Relaxed surfaces of Zr5Se2S4 (C2/m)

Miller indices refer to the conventional cell with roughly a = 6.4 Å, b = 11.1 Å, c = 6.5 Å, beta = 110.3°. A slab's termination, or an adsorbate's site, needn't be the most stable one. Unless it was free, the lattice is the bulk crystal's, which may come from another functional.

A (10-1) slab (20 S, 10 Se and 25 Zr atoms), relaxed in r2SCAN with the first 11 atoms held:
55
Lattice="7.4306 0 0 0 11.322 0 0 0 25.5735" pbc="T T F"
Se 7.426 0 12.63
Zr 1.857 2.092 12.787
Zr 5.573 2.133 12.787
S 0.045 3.904 12.793
S 3.67 3.904 12.78
Zr 5.573 5.661 12.787
S 0.045 7.418 12.793
S 3.67 7.418 12.78
Zr 1.857 9.23 12.787
Zr 5.573 9.189 12.787
Se 3.719 0 12.943
Se 0.011 0 7.138
Se 3.814 0 7.221
S 3.721 3.787 7.421
S 3.721 7.535 7.421
S 0.118 3.801 7.45
S 0.118 7.521 7.45
Zr 1.941 5.661 7.82
Zr 1.92 1.971 7.91
Zr 5.633 2.094 7.869
Zr 5.633 9.228 7.869
Zr 1.92 9.351 7.91
Se 5.578 5.661 10.047
Zr 3.688 0 10.141
Zr 3.663 3.507 10.071
Zr 0.067 3.569 10.078
Zr 0.067 7.753 10.078
Zr 3.663 7.815 10.071
S 1.781 1.697 10.321
S 5.624 1.788 10.286
S 5.624 9.534 10.286
S 1.781 9.625 10.321
Se 1.89 5.661 10.401
Se 1.824 5.661 15.173
S 1.934 1.697 15.253
S 5.522 1.788 15.287
S 5.522 9.534 15.287
S 1.934 9.625 15.253
Zr 0.027 0 15.433
Zr 0.052 3.507 15.503
Zr 3.648 3.569 15.495
Se 5.567 5.661 15.526
Zr 0.052 7.815 15.503
Zr 3.648 7.753 15.495
Zr 1.795 1.971 17.663
Zr 5.513 2.094 17.705
Zr 5.513 9.228 17.705
Zr 1.795 9.351 17.663
Zr 1.774 5.661 17.753
S 3.597 3.801 18.123
S 3.597 7.521 18.123
S 7.425 3.787 18.152
S 7.425 7.535 18.152
Se 3.704 0 18.436
Se 7.332 0 18.352

A (010) slab (16 S, 8 Se and 20 Zr atoms), relaxed in r2SCAN with the first 18 atoms held:
44
Lattice="7.4306 0 0 0.0002 10.2603 0 0 0 26.322" pbc="T T F"
Zr 3.715 0 11.069
Zr 0 5.13 11.069
S 0.046 2.558 11.404
S 3.67 2.572 11.404
S 3.761 7.689 11.404
S 7.385 7.702 11.404
Se 1.854 0.157 13.161
Zr 5.573 2.565 13.161
Se 1.862 4.974 13.161
Se 5.569 5.287 13.161
Zr 1.858 7.695 13.161
Se 5.577 10.104 13.161
S 0.046 2.558 14.918
S 3.67 2.572 14.918
S 3.761 7.689 14.918
S 7.385 7.702 14.918
Zr 3.715 0 15.253
Zr 0 5.13 15.253
Se 3.718 2.556 7.423
Se 3.713 7.704 7.423
Zr 3.715 5.13 7.97
S 1.836 0 9.243
S 5.594 0 9.243
S 1.676 5.144 9.257
S 5.755 5.116 9.257
Zr 5.442 2.537 9.622
Zr 2.003 2.557 9.598
Zr 1.988 7.724 9.622
Zr 5.428 7.703 9.598
Zr 0 0 11.024
Zr 3.715 5.13 11.008
Zr 0 0 15.298
Zr 3.715 5.13 15.314
Zr 5.442 2.537 16.7
Zr 2.003 2.557 16.724
Zr 1.988 7.724 16.7
Zr 5.428 7.703 16.724
S 1.836 0 17.079
S 5.594 0 17.079
S 1.676 5.144 17.065
S 5.755 5.116 17.065
Zr 3.715 5.13 18.352
Se 3.718 2.556 18.899
Se 3.713 7.704 18.899
